Relaxed structures: P4/mmm MnGa(001) on Fd-3m MgAl2O4(110)

6 cells of MnGa(001) on 1 of MgAl2O4(110), with [100] along [1-10]; the film is strained by +3.0% and −2.9% in the plane and −0.1% along its normal. The learned potential PET-MAD placed the film on the substrate, for up to three pairs of terminations. DFT then relaxed up to 6 Å on each side of the interface, with the rest of the substrate held and the rest of the film rigid, and the same atoms of each slab alone.

The interface (28 Al, 24 Ga, 14 Mg, 24 Mn and 56 O atoms), relaxed in r2SCAN+rVV10:
146
Lattice="5.7005 0 0 0 8.0617 0 0 0 48" pbc="T T F"
O 3.697 4.549 7.004
O 2.929 1.198 7.21
Al 3.006 3.001 7.338
Mg 2.95 5.984 8.203
O 1.476 2.97 8.267
Mg 5.477 4.125 8.256
O 1.402 7.169 8.412
Al 1.571 0.89 8.484
O 4.378 7.204 8.52
Al 4.166 0.88 8.625
O 4.21 2.736 8.669
O 0.067 0.906 9.544
Al 0.059 6.991 9.696
O 2.78 1.151 9.826
O 0.004 5.119 9.925
Al 2.868 3.035 9.971
O 2.862 4.902 9.952
Mg 0.008 1.99 11.208
Al 1.419 5.048 11.232
Al 4.286 5.063 11.246
O 1.259 6.923 11.237
O 1.563 3.14 11.266
O 4.139 3.13 11.318
O 4.456 6.942 11.257
Mg 2.849 7.974 11.311
O 2.85 4.93 12.52
O 0 5.147 12.52
Al 2.85 3.023 12.673
Al 0 7.054 12.673
O 0 0.899 12.826
O 2.85 1.116 12.826
Al 1.425 1.008 14.098
Al 4.275 1.008 14.098
O 1.578 2.915 14.098
O 4.122 2.915 14.098
Mg 0 4.031 14.098
Mg 2.85 6.046 14.098
O 1.272 7.162 14.098
O 4.429 7.162 14.098
O 0 0.899 15.37
O 2.85 1.116 15.37
Al 2.85 3.023 15.523
Al 0 7.054 15.523
O 2.85 4.93 15.676
O 0 5.147 15.676
Mg 2.85 0 16.948
Mg 0 2.015 16.948
O 1.578 3.131 16.948
O 4.122 3.131 16.948
Al 1.425 5.039 16.948
Al 4.275 5.039 16.948
O 1.272 6.946 16.948
O 4.429 6.946 16.948
O 2.85 4.93 18.22
O 0 5.147 18.22
Al 2.85 3.023 18.373
Al 0 7.054 18.373
O 0 0.899 18.527
O 2.85 1.116 18.527
Al 1.425 1.008 19.799
Al 4.275 1.008 19.799
O 1.578 2.915 19.799
O 4.122 2.915 19.799
Mg 0 4.031 19.799
Mg 2.85 6.046 19.799
O 1.272 7.162 19.799
O 4.429 7.162 19.799
O 0 0.899 21.07
O 2.85 1.116 21.07
Al 2.85 3.023 21.224
Al 0 7.054 21.224
O 2.85 4.93 21.377
O 0 5.147 21.377
O 1.566 3.129 22.604
O 4.134 3.129 22.604
Mg 2.85 7.988 22.583
Mg 0 1.998 22.676
Al 1.413 5.039 22.659
Al 4.287 5.039 22.659
O 1.252 6.926 22.688
O 4.448 6.926 22.689
O 2.85 4.91 23.895
Al 2.85 3.016 23.962
O 0 5.112 24.014
O 2.85 1.103 24.101
Al 0 6.987 24.233
O 0 0.882 24.3
O 1.56 2.863 25.344
O 4.14 2.863 25.344
Al 1.499 0.963 25.374
Al 4.202 0.963 25.373
Mg 2.85 6.059 25.443
O 1.337 7.228 25.551
O 4.364 7.228 25.551
Mg 0 4.001 25.726
O 2.85 1.124 26.682
Al 2.85 3.054 26.661
O 2.85 4.825 26.908
Mn 1.335 7.295 27.959
Mn 4.37 7.294 27.955
Mn 1.393 4.568 28.348
Mn 4.308 4.568 28.348
Mn 1.359 1.893 28.474
Mn 4.342 1.893 28.474
Ga 0 0.483 30.132
Ga 2.851 0.493 30.082
Ga 0 5.96 30.084
Ga 2.851 5.969 30.065
Ga 2.85 3.239 30.155
Ga 0 3.275 30.168
Mn 1.425 1.888 31.938
Mn 4.276 1.888 31.938
Mn 1.428 4.588 31.938
Mn 4.273 4.588 31.937
Mn 1.429 7.26 31.952
Mn 4.272 7.26 31.952
Ga 0 0.547 33.749
Ga 2.85 0.547 33.749
Ga 0 3.234 33.749
Ga 2.85 3.234 33.749
Ga 0 5.921 33.749
Ga 2.85 5.921 33.749
Mn 1.425 1.891 35.568
Mn 4.276 1.891 35.568
Mn 1.425 4.578 35.568
Mn 4.276 4.578 35.568
Mn 1.425 7.265 35.568
Mn 4.276 7.265 35.568
Ga 0 0.547 37.387
Ga 2.85 0.547 37.387
Ga 0 3.234 37.387
Ga 2.85 3.234 37.387
Ga 0 5.921 37.387
Ga 2.85 5.921 37.387
Mn 1.425 1.891 39.205
Mn 4.276 1.891 39.205
Mn 1.425 4.578 39.205
Mn 4.276 4.578 39.205
Mn 1.425 7.265 39.205
Mn 4.276 7.265 39.205
Ga 0 0.547 41.024
Ga 2.85 0.547 41.024
Ga 0 3.234 41.024
Ga 2.85 3.234 41.024
Ga 0 5.921 41.024
Ga 2.85 5.921 41.024

The strained slab of P4/mmm MnGa(001) alone (24 Ga and 24 Mn atoms), relaxed in r2SCAN+rVV10:
48
Lattice="5.7005 0 0 0 8.0617 0 0 0 25.92" pbc="T T F"
Mn 1.423 1.866 6.594
Mn 4.273 1.866 6.594
Mn 1.423 4.553 6.594
Mn 4.273 4.553 6.594
Mn 1.423 7.24 6.594
Mn 4.273 7.24 6.594
Ga 2.848 0.522 8.413
Ga 5.698 0.522 8.413
Ga 2.848 3.209 8.413
Ga 5.698 3.209 8.413
Ga 2.848 5.897 8.413
Ga 5.698 5.897 8.413
Mn 1.423 1.866 10.232
Mn 4.273 1.866 10.232
Mn 1.423 4.553 10.232
Mn 4.273 4.553 10.232
Mn 1.423 7.24 10.232
Mn 4.273 7.24 10.232
Ga 2.848 0.522 12.051
Ga 5.698 0.522 12.051
Ga 2.848 3.209 12.051
Ga 5.698 3.209 12.051
Ga 2.848 5.897 12.051
Ga 5.698 5.897 12.051
Mn 1.423 1.866 13.869
Mn 4.273 1.866 13.869
Mn 1.423 4.553 13.869
Mn 4.273 4.553 13.869
Mn 1.423 7.24 13.869
Mn 4.273 7.24 13.869
Ga 2.848 0.522 15.688
Ga 5.698 0.522 15.688
Ga 2.848 3.209 15.688
Ga 5.698 3.209 15.688
Ga 2.848 5.897 15.688
Ga 5.698 5.897 15.688
Mn 1.423 1.866 17.507
Mn 4.273 1.866 17.507
Mn 1.423 4.553 17.507
Mn 4.273 4.553 17.507
Mn 1.423 7.24 17.507
Mn 4.273 7.24 17.507
Ga 2.848 0.522 19.326
Ga 5.698 0.522 19.326
Ga 2.848 3.209 19.326
Ga 5.698 3.209 19.326
Ga 2.848 5.897 19.326
Ga 5.698 5.897 19.326

The interface (28 Al, 24 Ga, 14 Mg, 24 Mn and 56 O atoms), relaxed in r2SCAN+rVV10:
146
Lattice="5.7005 0 0 0 8.0617 0 0 0 48" pbc="T T F"
O 3.697 4.549 6.69
O 2.929 1.198 6.896
Al 3.006 3.001 7.023
Mg 5.477 4.125 7.942
Mg 2.95 5.984 7.889
O 1.476 2.97 7.953
O 1.402 7.169 8.098
Al 1.571 0.89 8.17
O 4.378 7.204 8.206
Al 4.166 0.88 8.311
O 4.21 2.736 8.354
O 0.067 0.906 9.23
Al 0.059 6.991 9.382
O 2.78 1.151 9.512
O 2.862 4.902 9.638
O 0.004 5.119 9.61
Al 2.868 3.035 9.657
Mg 0.008 1.99 10.894
Al 1.419 5.048 10.918
Al 4.286 5.063 10.931
O 1.259 6.923 10.922
O 4.456 6.942 10.943
O 1.563 3.14 10.952
O 4.139 3.13 11.003
Mg 2.849 7.974 10.997
O 2.85 4.93 12.206
O 0 5.147 12.206
Al 2.85 3.023 12.359
Al 0 7.054 12.359
O 0 0.899 12.512
O 2.85 1.116 12.512
Al 1.425 1.008 13.784
Al 4.275 1.008 13.784
O 1.578 2.915 13.784
O 4.122 2.915 13.784
Mg 0 4.031 13.784
Mg 2.85 6.046 13.784
O 1.272 7.162 13.784
O 4.429 7.162 13.784
O 0 0.899 15.056
O 2.85 1.116 15.056
Al 2.85 3.023 15.209
Al 0 7.054 15.209
O 2.85 4.93 15.362
O 0 5.147 15.362
Mg 2.85 0 16.634
Mg 0 2.015 16.634
O 1.578 3.131 16.634
O 4.122 3.131 16.634
Al 1.425 5.039 16.634
Al 4.275 5.039 16.634
O 1.272 6.946 16.634
O 4.429 6.946 16.634
O 2.85 4.93 17.906
O 0 5.147 17.906
Al 2.85 3.023 18.059
Al 0 7.054 18.059
O 0 0.899 18.212
O 2.85 1.116 18.212
Al 1.425 1.008 19.484
Al 4.275 1.008 19.484
O 1.578 2.915 19.484
O 4.122 2.915 19.484
Mg 0 4.031 19.484
Mg 2.85 6.046 19.484
O 1.272 7.162 19.484
O 4.429 7.162 19.484
O 0 0.899 20.756
O 2.85 1.116 20.756
Al 2.85 3.023 20.91
Al 0 7.054 20.91
O 2.85 4.93 21.063
O 0 5.147 21.063
O 1.572 3.134 22.326
O 4.128 3.134 22.326
Al 1.418 5.042 22.348
Al 4.282 5.042 22.348
O 1.252 6.93 22.338
O 4.449 6.93 22.338
Mg 2.85 7.996 22.296
Mg 0 2.007 22.358
O 2.85 4.911 23.627
Al 2.85 3.04 23.707
O 0 5.094 23.674
O 2.85 1.156 23.805
Al 5.7 6.99 23.867
O 5.7 0.963 24.026
Al 1.521 0.901 25.057
Al 4.178 0.901 25.057
O 1.337 7.205 25.08
O 4.362 7.205 25.08
O 1.555 2.835 25.186
O 4.143 2.835 25.187
Mg 2.849 6.073 25.234
Mg 0 4.027 25.352
O 2.849 1.001 26.423
Al 2.849 3.008 26.468
O 2.845 4.799 26.675
Ga 5.695 0.029 28.417
Ga 2.844 0.107 28.352
Ga 5.694 2.671 28.425
Ga 5.694 5.271 28.446
Ga 2.843 5.33 28.487
Ga 2.843 2.677 28.896
Mn 1.406 6.7 30.18
Mn 4.282 6.7 30.18
Mn 1.381 1.289 30.365
Mn 4.307 1.29 30.365
Mn 1.379 4.036 30.4
Mn 4.307 4.036 30.4
Ga 2.843 2.654 32.132
Ga 2.843 5.369 32.112
Ga 5.694 5.374 32.132
Ga 2.844 8.008 32.093
Ga 5.694 8.005 32.116
Ga 5.694 2.651 32.162
Mn 1.418 1.312 33.935
Mn 4.269 1.312 33.935
Mn 1.418 3.999 33.935
Mn 4.269 3.999 33.935
Mn 1.418 6.686 33.935
Mn 4.269 6.686 33.935
Ga 2.843 2.655 35.754
Ga 5.694 2.655 35.754
Ga 2.843 5.343 35.754
Ga 5.694 5.343 35.754
Ga 2.843 8.03 35.754
Ga 5.694 8.03 35.754
Mn 1.418 1.312 37.573
Mn 4.269 1.312 37.573
Mn 1.418 3.999 37.573
Mn 4.269 3.999 37.573
Mn 1.418 6.686 37.573
Mn 4.269 6.686 37.573
Ga 2.843 2.655 39.391
Ga 5.694 2.655 39.391
Ga 2.843 5.343 39.391
Ga 5.694 5.343 39.391
Ga 2.843 8.03 39.391
Ga 5.694 8.03 39.391
Mn 1.418 1.312 41.21
Mn 4.269 1.312 41.21
Mn 1.418 3.999 41.21
Mn 4.269 3.999 41.21
Mn 1.418 6.686 41.21
Mn 4.269 6.686 41.21

The strained slab of P4/mmm MnGa(001) alone (24 Ga and 24 Mn atoms), relaxed in r2SCAN+rVV10:
48
Lattice="5.7005 0 0 0 8.0617 0 0 0 25.92" pbc="T T F"
Ga 2.843 2.627 6.594
Ga 5.694 2.627 6.594
Ga 2.843 5.315 6.594
Ga 5.694 5.315 6.594
Ga 2.843 8.002 6.594
Ga 5.694 8.002 6.594
Mn 1.418 1.284 8.413
Mn 4.268 1.284 8.413
Mn 1.418 3.971 8.413
Mn 4.268 3.971 8.413
Mn 1.418 6.658 8.413
Mn 4.268 6.658 8.413
Ga 2.843 2.627 10.232
Ga 5.694 2.627 10.232
Ga 2.843 5.315 10.232
Ga 5.694 5.315 10.232
Ga 2.843 8.002 10.232
Ga 5.694 8.002 10.232
Mn 1.418 1.284 12.051
Mn 4.268 1.284 12.051
Mn 1.418 3.971 12.051
Mn 4.268 3.971 12.051
Mn 1.418 6.658 12.051
Mn 4.268 6.658 12.051
Ga 2.843 2.627 13.869
Ga 5.694 2.627 13.869
Ga 2.843 5.315 13.869
Ga 5.694 5.315 13.869
Ga 2.843 8.002 13.869
Ga 5.694 8.002 13.869
Mn 1.418 1.284 15.688
Mn 4.268 1.284 15.688
Mn 1.418 3.971 15.688
Mn 4.268 3.971 15.688
Mn 1.418 6.658 15.688
Mn 4.268 6.658 15.688
Ga 2.843 2.627 17.507
Ga 5.694 2.627 17.507
Ga 2.843 5.315 17.507
Ga 5.694 5.315 17.507
Ga 2.843 8.002 17.507
Ga 5.694 8.002 17.507
Mn 1.418 1.284 19.326
Mn 4.268 1.284 19.326
Mn 1.418 3.971 19.326
Mn 4.268 3.971 19.326
Mn 1.418 6.658 19.326
Mn 4.268 6.658 19.326
